Relaxed structures from a DFT study of Mg in place of Ti at the head-to-tail 90° domain wall on (101) in tetragonal PbTiO3

They can include metastable forms and reference structures, such as a clean host or a free molecule. Learned potentials proposed many of the starting structures, and made any amorphous part.

The defect with the wall at one place (MgO156Pb52Ti51, charge -2), relaxed in r2SCAN+rVV10:
260
Lattice="5.7218 7.7498 0 -5.7218 7.7498 0 2.6089 -0.0001 37.0891" pbc="T T T"
O 1.321 1.938 0.371
O -1.526 5.813 0.425
O 1.321 5.813 0.371
O 4.196 5.813 0.424
O -1.526 9.688 0.424
O 1.321 9.688 0.371
O 4.196 9.688 0.424
O 1.321 13.563 0.371
O -0.074 3.875 1.793
O -0.074 7.75 1.793
O 5.648 7.75 1.793
O -0.074 11.625 1.793
Ti -0.273 1.938 2.046
Ti -0.273 5.813 2.046
Ti -0.274 9.688 2.046
Ti -0.273 13.563 2.046
Pb 2.479 3.875 2.178
Pb -3.242 7.75 2.178
Pb 2.479 7.75 2.178
Pb 2.479 11.625 2.178
O 1.274 1.938 3.223
O -1.589 5.813 3.24
O 1.274 5.813 3.223
O 4.133 5.813 3.24
O -1.588 9.688 3.24
O 1.274 9.688 3.223
O 4.133 9.688 3.24
O 1.274 13.563 3.223
O 2.59 3.875 4.64
O -3.132 7.75 4.64
O 2.59 7.75 4.64
O 2.59 11.625 4.64
Ti -3.378 5.813 4.914
Ti 2.344 5.813 4.914
Ti -3.378 9.688 4.914
Ti 2.344 9.688 4.914
Pb -0.636 3.875 5.034
Pb -0.635 7.75 5.034
Pb 5.086 7.75 5.034
Pb -0.635 11.625 5.034
O 1.031 1.938 6.085
O -1.819 5.813 6.081
O 1.031 5.813 6.085
O 3.903 5.813 6.08
O -1.819 9.688 6.081
O 1.031 9.688 6.085
O 3.903 9.688 6.081
O 1.031 13.563 6.085
O -0.516 3.875 7.503
O -0.516 7.75 7.503
O 5.206 7.75 7.503
O -0.516 11.625 7.503
Ti -0.762 1.938 7.781
Ti -0.763 5.813 7.781
Ti -0.762 9.688 7.781
Ti -0.762 13.563 7.78
Pb 1.983 3.875 7.914
Pb -3.738 7.75 7.915
Pb 1.983 7.751 7.914
Pb 1.983 11.625 7.915
O 0.799 1.938 8.94
O -2.077 5.813 8.948
O 0.8 5.813 8.939
O 3.644 5.813 8.946
O -2.077 9.687 8.948
O 0.799 9.688 8.94
O 3.645 9.688 8.948
O 0.799 13.563 8.941
O 2.096 3.875 10.363
O -3.626 7.75 10.365
O 2.096 7.751 10.363
O 2.096 11.625 10.365
Ti 1.857 5.813 10.649
Ti 1.857 1.938 10.652
Ti 1.857 9.688 10.652
Ti 1.856 13.563 10.652
Pb -1.117 3.875 10.794
Pb -1.117 7.751 10.794
Pb 4.605 7.752 10.791
Pb -1.117 11.624 10.791
O 0.535 1.937 11.81
O -2.311 5.813 11.808
O 0.536 5.813 11.808
O 3.414 5.813 11.803
O -2.311 9.689 11.809
O 0.536 9.689 11.81
O 3.41 9.687 11.809
O 0.536 13.563 11.812
O -1.017 3.875 13.231
O -1.017 7.752 13.231
O 4.708 7.751 13.228
O -1.014 11.626 13.228
Ti -1.251 5.813 13.532
Ti 4.474 5.813 13.526
Ti -1.248 9.69 13.533
Ti 4.474 9.687 13.533
Pb 1.502 3.879 13.668
Pb 1.502 7.748 13.668
Pb -4.223 7.756 13.668
Pb 1.499 11.621 13.668
O 0.306 1.934 14.677
O -2.577 5.813 14.687
O 0.301 5.813 14.667
O 3.14 5.814 14.665
O -2.572 9.685 14.686
O 0.306 9.692 14.677
O 3.15 9.691 14.686
O 0.304 13.563 14.68
O 1.603 3.871 16.091
O -4.114 7.75 16.101
O 1.603 7.756 16.092
O 1.607 11.626 16.101
Ti 1.393 1.941 16.404
Ti 1.39 5.814 16.405
Ti 1.393 9.686 16.405
Ti 1.402 13.563 16.389
Pb -1.581 3.865 16.553
Pb 4.123 7.734 16.584
Pb -1.581 7.763 16.553
Pb -1.599 11.643 16.584
O 2.902 5.813 17.51
O 0.07 1.972 17.561
O -2.788 5.814 17.557
O 0.062 5.814 17.58
O -2.79 9.674 17.56
O 0.07 9.655 17.561
O 2.932 9.703 17.56
O 0.089 13.564 17.568
O -1.443 3.89 18.965
O -1.443 7.737 18.965
O 4.304 7.836 18.973
O -1.417 11.541 18.973
Mg 4.11 5.814 19.21
Ti -1.635 5.814 19.265
Ti -1.632 9.693 19.293
Ti 4.09 9.684 19.293
Pb 1.149 3.91 19.388
Pb 1.15 7.716 19.388
Pb 6.751 7.701 19.359
Pb 1.029 11.675 19.359
O -0.139 5.814 20.422
O -0.116 9.658 20.426
O 5.606 9.72 20.425
O 2.733 1.965 20.497
O 2.733 9.661 20.497
O 0.019 13.564 20.492
O 2.772 13.564 20.491
O 2.627 5.815 20.552
O 1.232 3.87 21.882
O 1.231 7.757 21.883
O 7.003 7.769 21.869
O 1.282 11.608 21.869
Ti 1.532 5.813 22.022
Ti 1.409 13.563 22.042
Ti 1.447 1.94 22.084
Ti 1.447 9.686 22.084
Pb -1.312 3.916 22.195
Pb 4.4 3.901 22.169
Pb -1.312 7.71 22.195
Pb 4.401 7.722 22.168
O 2.76 1.963 23.304
O -0.134 5.813 23.276
O 2.788 5.814 23.33
O 5.632 5.813 23.284
O -0.104 9.705 23.274
O 2.76 9.665 23.304
O 5.618 9.673 23.273
O 2.758 13.564 23.29
O 4.29 3.881 24.688
O 4.291 7.745 24.687
O -1.438 7.759 24.692
O 4.283 11.618 24.692
Ti -1.161 5.813 24.896
Ti 4.543 5.813 24.924
Ti -1.17 9.694 24.913
Ti 4.552 9.682 24.912
Pb 1.812 3.882 24.994
Pb -3.902 7.731 24.987
Pb 1.812 7.743 24.994
Pb 1.819 11.644 24.987
O 2.98 1.947 26.114
O 0.126 5.813 26.121
O 2.986 5.814 26.128
O 5.847 5.813 26.127
O 0.122 9.687 26.123
O 2.98 9.679 26.114
O 5.844 9.689 26.122
O 2.971 13.564 26.109
O 1.66 3.877 27.542
O 1.66 7.749 27.542
O 7.386 7.752 27.539
O 1.664 11.624 27.538
Ti 1.942 1.938 27.755
Ti 1.939 5.813 27.767
Ti 1.942 9.688 27.754
Ti 1.941 13.563 27.756
Pb -0.794 3.877 27.854
Pb -0.794 7.749 27.854
Pb 4.93 7.752 27.86
Pb -0.792 11.623 27.86
O 3.229 1.939 28.967
O 0.354 5.813 28.953
O 3.228 5.813 28.976
O 6.077 5.813 28.952
O 0.355 9.688 28.951
O 3.229 9.687 28.967
O 6.077 9.688 28.951
O 3.23 13.563 28.967
O 4.777 3.875 30.382
O -0.946 7.75 30.381
O 4.777 7.751 30.382
O 4.776 11.625 30.381
Ti -0.673 5.813 30.613
Ti 5.05 5.813 30.612
Ti -0.671 9.687 30.611
Ti 5.051 9.689 30.611
Pb 2.316 3.874 30.712
Pb -3.406 7.751 30.71
Pb 2.316 7.751 30.712
Pb 2.316 11.625 30.71
O 3.47 1.938 31.799
O 0.627 5.813 31.809
O 3.47 5.813 31.802
O 6.349 5.813 31.809
O 0.628 9.687 31.808
O 3.47 9.688 31.799
O 6.35 9.688 31.808
O 3.469 13.563 31.799
O 2.17 3.875 33.227
O 2.17 7.75 33.227
O 7.891 7.75 33.226
O 2.169 11.625 33.226
Ti 2.424 1.937 33.465
Ti 2.424 5.813 33.466
Ti 2.424 9.688 33.465
Ti 2.423 13.563 33.465
Pb -0.306 3.875 33.567
Pb -0.306 7.75 33.567
Pb 5.415 7.75 33.566
Pb -0.306 11.625 33.566
O 0.853 5.813 34.643
O 6.574 5.813 34.642
O 0.853 9.688 34.642
O 6.575 9.687 34.642
O 3.734 1.937 34.661
O 3.734 5.813 34.662
O 3.734 9.688 34.661
O 3.733 13.562 34.66
O 5.26 3.875 36.052
O -0.461 7.75 36.052
O 5.26 7.75 36.052
O 5.261 11.625 36.052
Ti -0.283 5.813 36.318
Ti 5.439 5.813 36.318
Ti -0.283 9.688 36.318
Ti 5.439 9.688 36.318
Pb 2.696 3.875 36.398
Pb -3.026 7.75 36.398
Pb 2.696 7.75 36.398
Pb 2.696 11.625 36.398

The defect with the wall at one place (MgO156Pb52Ti51, charge -2), relaxed in r2SCAN+rVV10:
260
Lattice="5.7218 7.7498 0 -5.7218 7.7498 0 2.3966 -0.0001 37.0891" pbc="T T T"
O 1.113 1.938 0.366
O -1.733 5.813 0.421
O 1.114 5.813 0.367
O 3.989 5.813 0.42
O -1.733 9.687 0.42
O 1.114 9.688 0.366
O 3.989 9.688 0.42
O 1.113 13.562 0.366
O -0.28 3.875 1.789
O -0.279 7.75 1.789
O 5.442 7.75 1.788
O -0.28 11.625 1.789
Ti -0.479 1.938 2.043
Ti -0.478 5.813 2.043
Ti -0.479 9.688 2.043
Ti -0.479 13.563 2.043
Pb 2.274 3.875 2.175
Pb -3.448 7.75 2.175
Pb 2.274 7.75 2.175
Pb 2.274 11.625 2.176
O 1.069 1.937 3.219
O -1.793 5.813 3.236
O 1.069 5.813 3.219
O 3.928 5.813 3.236
O -1.793 9.687 3.237
O 1.069 9.688 3.219
O 3.928 9.688 3.237
O 1.069 13.563 3.219
O 2.386 3.875 4.636
O -3.336 7.75 4.636
O 2.386 7.75 4.636
O 2.386 11.625 4.636
Ti -3.581 5.813 4.912
Ti 2.141 5.813 4.911
Ti -3.581 9.688 4.912
Ti 2.141 9.688 4.912
Pb -0.839 3.876 5.033
Pb -0.839 7.75 5.033
Pb 4.883 7.751 5.033
Pb -0.839 11.625 5.033
O 0.828 1.938 6.082
O -2.023 5.813 6.079
O 0.828 5.813 6.082
O 3.699 5.813 6.078
O -2.023 9.688 6.079
O 0.828 9.688 6.082
O 3.699 9.688 6.079
O 0.828 13.563 6.083
O -0.718 3.875 7.5
O -0.719 7.75 7.5
O 5.003 7.75 7.5
O -0.719 11.625 7.5
Ti -0.965 5.813 7.78
Ti 4.757 5.813 7.779
Ti -0.965 9.688 7.78
Ti 4.757 9.688 7.78
Pb 1.781 3.875 7.914
Pb -3.941 7.75 7.915
Pb 1.781 7.751 7.914
Pb 1.781 11.625 7.915
O 0.597 1.937 8.939
O -2.279 5.813 8.947
O 0.597 5.813 8.938
O 3.442 5.813 8.945
O -2.279 9.687 8.947
O 0.596 9.688 8.939
O 3.443 9.688 8.947
O 0.596 13.563 8.94
O 1.892 3.875 10.363
O -3.829 7.75 10.365
O 1.892 7.751 10.363
O 1.892 11.625 10.365
Ti 1.653 1.938 10.653
Ti 1.653 5.813 10.651
Ti 1.653 9.688 10.653
Ti 1.652 13.563 10.653
Pb -1.321 3.875 10.797
Pb -1.321 7.752 10.797
Pb 4.401 7.752 10.794
Pb -1.321 11.624 10.794
O 0.331 1.937 11.81
O -2.515 5.813 11.809
O 0.331 5.813 11.808
O 3.208 5.813 11.806
O -2.516 9.689 11.812
O 0.331 9.689 11.81
O 3.205 9.687 11.812
O 0.332 13.563 11.812
O -1.222 3.874 13.234
O -1.222 7.752 13.234
O 4.501 7.75 13.231
O -1.22 11.626 13.231
Ti -1.457 5.813 13.534
Ti 4.267 5.813 13.53
Ti -1.455 9.69 13.537
Ti 4.267 9.686 13.537
Pb 1.297 3.88 13.673
Pb 1.297 7.748 13.673
Pb -4.428 7.755 13.672
Pb 1.294 11.622 13.672
O 0.099 1.934 14.68
O -2.781 5.813 14.69
O 0.095 5.813 14.668
O 2.934 5.814 14.67
O -2.779 9.685 14.691
O 0.099 9.693 14.68
O 2.943 9.692 14.691
O 0.097 13.563 14.682
O 1.39 3.871 16.096
O -4.322 7.75 16.104
O 1.39 7.757 16.096
O 1.4 11.627 16.105
Ti 1.183 1.941 16.407
Ti 1.177 5.814 16.412
Ti 1.182 9.686 16.407
Ti 1.188 13.564 16.394
Pb 3.916 3.902 16.599
Pb 3.916 7.726 16.599
Pb -1.788 7.763 16.559
Pb 3.934 11.614 16.559
O 2.685 5.814 17.52
O -0.141 1.967 17.561
O -2.999 5.814 17.563
O -0.157 5.814 17.576
O -3.003 9.674 17.572
O -0.141 9.661 17.561
O 2.718 9.703 17.573
O -0.13 13.564 17.563
O -1.66 7.744 18.979
O 4.081 7.829 18.99
O -1.642 11.549 18.989
O 4.062 11.634 18.979
Mg 3.853 5.814 19.239
Ti -1.877 5.814 19.268
Ti -1.88 9.698 19.298
Ti 3.842 9.679 19.298
Pb 0.888 3.899 19.399
Pb 0.888 7.727 19.4
Pb 6.518 7.718 19.379
Pb 0.795 11.658 19.379
O -0.368 5.814 20.436
O -0.325 9.672 20.441
O 5.397 9.708 20.441
O 2.516 1.972 20.5
O 5.505 5.815 20.494
O 2.516 9.655 20.501
O 2.551 13.564 20.488
O 2.377 5.818 20.6
O 0.991 3.865 21.886
O 0.988 7.764 21.887
O 6.78 7.764 21.867
O 1.059 11.614 21.867
Ti 1.147 5.812 22.005
Ti 1.013 1.93 22.104
Ti 1.014 9.694 22.105
Ti 0.959 13.562 22.061
Pb 3.825 3.853 22.174
Pb -1.857 7.667 22.194
Pb 3.826 7.762 22.173
Pb 3.863 11.706 22.195
O 2.439 1.977 23.283
O -0.474 5.814 23.287
O 2.439 5.816 23.336
O 5.297 5.814 23.306
O -0.432 9.72 23.299
O 2.439 9.652 23.284
O 5.29 9.66 23.299
O 2.46 13.565 23.266
O 3.892 3.883 24.684
O 3.893 7.744 24.684
O -1.83 7.763 24.684
O 3.891 11.614 24.684
Ti -1.558 5.813 24.865
Ti 4.123 5.812 24.917
Ti -1.592 9.693 24.909
Ti 4.13 9.682 24.909
Pb 1.379 3.882 24.994
Pb 1.379 7.741 24.993
Pb 7.12 7.724 24.997
Pb 1.398 11.649 24.998
O 2.567 1.946 26.107
O -0.284 5.813 26.117
O 2.576 5.814 26.126
O 5.431 5.813 26.127
O -0.297 9.688 26.125
O 2.567 9.681 26.108
O 5.424 9.689 26.125
O 2.559 13.564 26.101
O 1.242 3.877 27.533
O 1.242 7.749 27.533
O 6.968 7.752 27.527
O 1.246 11.624 27.528
Ti 1.523 13.563 27.746
Ti 1.517 1.939 27.751
Ti 1.516 5.813 27.761
Pb -1.219 7.745 27.846
Ti 1.517 9.686 27.751
Pb 4.503 11.63 27.845
Pb 4.506 3.875 27.855
Pb 4.506 7.75 27.854
O -0.066 5.813 28.948
O 5.659 5.813 28.948
O -0.064 9.689 28.947
O 5.658 9.687 28.947
O 2.807 1.938 28.96
O 2.805 5.813 28.971
O 2.807 9.687 28.96
O 2.811 13.563 28.958
O 4.354 3.875 30.377
O -1.368 7.75 30.374
O 4.354 7.751 30.377
O 4.353 11.625 30.374
Ti -1.097 5.813 30.607
Ti 4.628 5.813 30.606
Ti -1.095 9.686 30.606
Ti 4.627 9.689 30.606
Pb 1.893 3.875 30.709
Pb 1.893 7.75 30.709
Pb 7.614 7.75 30.706
Pb 1.892 11.625 30.706
O 3.047 1.937 31.793
O 0.203 5.813 31.804
O 3.048 5.813 31.796
O 5.926 5.813 31.804
O 0.204 9.687 31.804
O 3.046 9.688 31.793
O 5.925 9.689 31.804
O 3.046 13.563 31.792
O 1.748 3.875 33.222
O 1.748 7.75 33.222
O 7.469 7.75 33.22
O 1.747 11.625 33.22
Ti 2.001 1.937 33.461
Ti 2.002 5.813 33.462
Ti 2.001 9.688 33.461
Ti 2 13.562 33.461
Pb 4.993 3.875 33.562
Pb -0.729 7.75 33.563
Pb 4.993 7.75 33.562
Pb 4.993 11.625 33.563
O 0.432 5.813 34.638
O 6.154 5.813 34.638
O 0.432 9.688 34.638
O 6.154 9.687 34.638
O 3.313 1.937 34.655
O 3.313 5.813 34.657
O 3.312 9.688 34.655
O 3.312 13.562 34.654
O 4.841 3.875 36.048
O -0.881 7.75 36.048
O 4.841 7.75 36.048
O 4.841 11.625 36.048
Ti -0.702 5.813 36.315
Ti 5.019 5.813 36.315
Ti -0.702 9.688 36.315
Ti 5.019 9.688 36.315
Pb 2.276 3.875 36.395
Pb 7.998 7.75 36.395
Pb 2.276 7.75 36.395
Pb 2.276 11.626 36.395

The defect with the wall at one place (MgO156Pb52Ti51, charge -2), relaxed in r2SCAN+rVV10:
260
Lattice="5.7218 7.7498 0 -5.7218 7.7498 0 2.1353 -0.0001 37.0891" pbc="T T T"
O 1.117 1.938 0.364
O -1.73 5.813 0.419
O 1.117 5.813 0.365
O 3.992 5.813 0.419
O -1.73 9.688 0.419
O 1.117 9.688 0.364
O 3.992 9.688 0.419
O 1.117 13.563 0.364
O -0.277 3.875 1.787
O -0.277 7.75 1.787
O 5.445 7.75 1.787
O -0.277 11.625 1.787
Ti -0.477 1.938 2.04
Ti -0.477 5.813 2.04
Ti -0.477 9.688 2.04
Ti -0.478 13.563 2.04
Pb 2.275 3.875 2.171
Pb -3.447 7.75 2.171
Pb 2.275 7.75 2.171
Pb 2.275 11.625 2.171
O 1.071 1.938 3.217
O -1.792 5.813 3.234
O 1.071 5.813 3.217
O 3.93 5.813 3.234
O -1.792 9.688 3.234
O 1.071 9.688 3.217
O 3.93 9.688 3.235
O 1.071 13.563 3.217
O 2.387 3.875 4.634
O -3.335 7.75 4.635
O 2.387 7.75 4.635
O 2.387 11.625 4.634
Ti -3.581 5.813 4.908
Ti 2.141 5.813 4.907
Ti -3.581 9.688 4.908
Ti 2.14 9.688 4.908
Pb -0.839 3.875 5.028
Pb -0.839 7.75 5.028
Pb 4.883 7.75 5.028
Pb -0.839 11.625 5.028
O 0.829 1.938 6.08
O -2.022 5.813 6.076
O 0.829 5.813 6.08
O 3.7 5.813 6.075
O -2.022 9.688 6.076
O 0.829 9.688 6.08
O 3.7 9.688 6.076
O 0.829 13.563 6.08
O -0.718 3.875 7.498
O -0.719 7.75 7.497
O 5.003 7.75 7.497
O -0.718 11.625 7.497
Ti -0.966 1.938 7.775
Ti -0.966 5.813 7.775
Ti -0.966 9.688 7.775
Ti -0.966 13.563 7.774
Pb 1.78 3.875 7.909
Pb -3.942 7.751 7.91
Pb 1.78 7.751 7.909
Pb 1.78 11.625 7.91
O 0.596 1.938 8.935
O -2.28 5.813 8.943
O 0.596 5.813 8.934
O 3.442 5.813 8.942
O -2.279 9.688 8.944
O 0.596 9.688 8.935
O 3.443 9.688 8.944
O 0.596 13.563 8.935
O 1.89 3.876 10.359
O -3.83 7.751 10.36
O 1.89 7.751 10.359
O 1.891 11.625 10.36
Ti 1.65 1.938 10.648
Ti 1.649 5.813 10.646
Ti 1.65 9.688 10.648
Ti 1.649 13.563 10.647
Pb -1.324 3.874 10.791
Pb -1.324 7.752 10.791
Pb 4.398 7.752 10.788
Pb -1.324 11.625 10.788
O 0.329 1.937 11.807
O -2.517 5.813 11.803
O 0.329 5.813 11.805
O 3.205 5.813 11.801
O -2.519 9.689 11.806
O 0.329 9.69 11.807
O 3.203 9.687 11.806
O 0.33 13.563 11.807
O -1.228 3.874 13.23
O -1.228 7.753 13.23
O 4.495 7.75 13.226
O -1.227 11.626 13.226
Ti -1.465 5.813 13.526
Ti 4.256 5.813 13.524
Ti -1.465 9.691 13.532
Ti 4.257 9.685 13.532
Pb 1.288 3.878 13.67
Pb 1.288 7.748 13.67
Pb -4.437 7.755 13.665
Pb 1.285 11.621 13.665
O 0.089 1.933 14.676
O -2.789 5.813 14.682
O 0.085 5.813 14.665
O 2.926 5.814 14.668
O -2.788 9.685 14.685
O 0.089 9.694 14.676
O 2.934 9.692 14.686
O 0.088 13.563 14.676
O 1.372 3.869 16.096
O -4.334 7.749 16.098
O 1.372 7.758 16.097
O 1.387 11.627 16.099
Ti 1.157 1.939 16.402
Ti 1.153 5.813 16.409
Ti 1.157 9.688 16.403
Ti 1.166 13.563 16.386
Pb -1.81 3.865 16.551
Pb 3.891 7.717 16.604
Pb -1.81 7.762 16.55
Pb -1.83 11.659 16.603
O 2.659 5.813 17.521
O -0.162 1.957 17.56
O -3.016 5.813 17.553
O -0.176 5.813 17.576
O -3.024 9.669 17.567
O -0.162 9.669 17.56
O 2.698 9.708 17.567
O -0.148 13.564 17.555
O -1.689 3.886 18.979
O -1.689 7.74 18.979
O 4.031 7.826 18.999
O -1.69 11.55 18.999
Ti -1.94 5.813 19.261
Mg 3.753 5.813 19.273
Ti -1.94 9.694 19.286
Ti 3.781 9.683 19.286
Pb 0.826 3.91 19.409
Pb 0.826 7.716 19.41
Pb 6.447 7.716 19.388
Pb 0.725 11.66 19.388
O -0.419 5.813 20.449
O 2.471 1.956 20.479
O 5.413 5.814 20.503
O -0.369 9.669 20.455
O 2.47 9.671 20.48
O 5.353 9.708 20.455
O 2.485 13.564 20.46
O 2.292 5.814 20.645
O 0.937 3.855 21.901
O 0.936 7.772 21.902
O 6.704 7.754 21.876
O 0.983 11.623 21.876
Ti 0.884 5.812 22.044
Ti 0.773 1.921 22.131
Pb 3.475 3.897 22.136
Pb 3.475 7.725 22.135
Ti 0.774 9.704 22.131
Ti 0.738 13.563 22.099
Pb -2.202 7.712 22.189
Pb 3.52 11.663 22.19
O 2.3 1.95 23.277
O -0.584 5.813 23.324
O 2.277 5.814 23.349
O 5.139 5.813 23.34
O -0.571 9.709 23.34
O 2.299 9.677 23.277
O 5.151 9.668 23.34
O 2.323 13.563 23.266
O 3.681 3.881 24.703
O 3.681 7.746 24.703
O -2.034 7.758 24.692
O 3.688 11.618 24.692
Ti -1.805 5.813 24.851
Ti 3.86 5.813 24.92
Ti -1.86 9.703 24.909
Ti 3.861 9.673 24.909
Pb 1.088 3.885 25.006
Pb 1.088 7.739 25.006
Pb 6.84 7.729 25.025
Pb 1.119 11.646 25.025
O 2.322 1.937 26.111
O -0.522 5.813 26.121
O 2.333 5.813 26.132
O 5.189 5.813 26.135
O -0.544 9.69 26.132
O 2.322 9.69 26.111
O 5.178 9.687 26.131
O 2.324 13.563 26.106
O 0.991 3.876 27.527
O 0.99 7.75 27.527
O 6.715 7.752 27.526
O 0.994 11.625 27.526
Ti 1.266 13.563 27.744
Ti 1.253 1.941 27.755
Pb 4.241 3.878 27.845
Ti 1.254 5.813 27.761
Pb -1.486 7.747 27.832
Pb 4.241 7.748 27.844
Ti 1.253 9.685 27.755
Pb 4.236 11.629 27.832
O -0.321 5.813 28.946
O 5.406 5.813 28.95
O -0.318 9.689 28.948
O 5.404 9.687 28.948
O 2.549 1.939 28.959
O 2.546 5.813 28.97
O 2.549 9.687 28.958
O 2.555 13.563 28.958
O 4.096 3.875 30.377
O -1.627 7.75 30.372
O 4.095 7.751 30.377
O 4.094 11.625 30.372
Ti -1.356 5.813 30.603
Ti 4.371 5.813 30.602
Ti -1.354 9.686 30.604
Ti 4.368 9.689 30.604
Pb 1.635 3.877 30.707
Pb 1.635 7.749 30.707
Pb 7.356 7.75 30.703
Pb 1.634 11.626 30.703
O 2.788 1.937 31.792
O -0.056 5.813 31.801
O 2.789 5.813 31.796
O 5.668 5.813 31.804
O -0.056 9.687 31.803
O 2.788 9.689 31.792
O 5.666 9.689 31.803
O 2.787 13.563 31.791
O 1.49 3.875 33.221
O 1.49 7.75 33.221
O 7.211 7.75 33.219
O 1.489 11.625 33.219
Ti 1.745 1.938 33.459
Ti 1.746 5.813 33.46
Ti 1.744 9.688 33.459
Ti 1.743 13.563 33.459
Pb 4.736 3.875 33.558
Pb -0.985 7.75 33.559
Pb 4.736 7.75 33.558
Pb 4.737 11.626 33.559
O 0.174 5.813 34.636
O 5.896 5.813 34.637
O 0.174 9.688 34.637
O 5.896 9.688 34.637
O 3.055 1.937 34.654
O 3.056 5.813 34.656
O 3.055 9.688 34.654
O 3.055 13.563 34.653
O 4.582 3.875 36.047
O -1.139 7.75 36.046
O 4.582 7.75 36.047
O 4.583 11.625 36.046
Ti -0.959 5.813 36.311
Ti 4.761 5.813 36.311
Ti -0.96 9.688 36.311
Ti 4.762 9.688 36.311
Pb 2.019 3.875 36.391
Pb 7.741 7.75 36.391
Pb 2.019 7.751 36.391
Pb 2.019 11.626 36.391
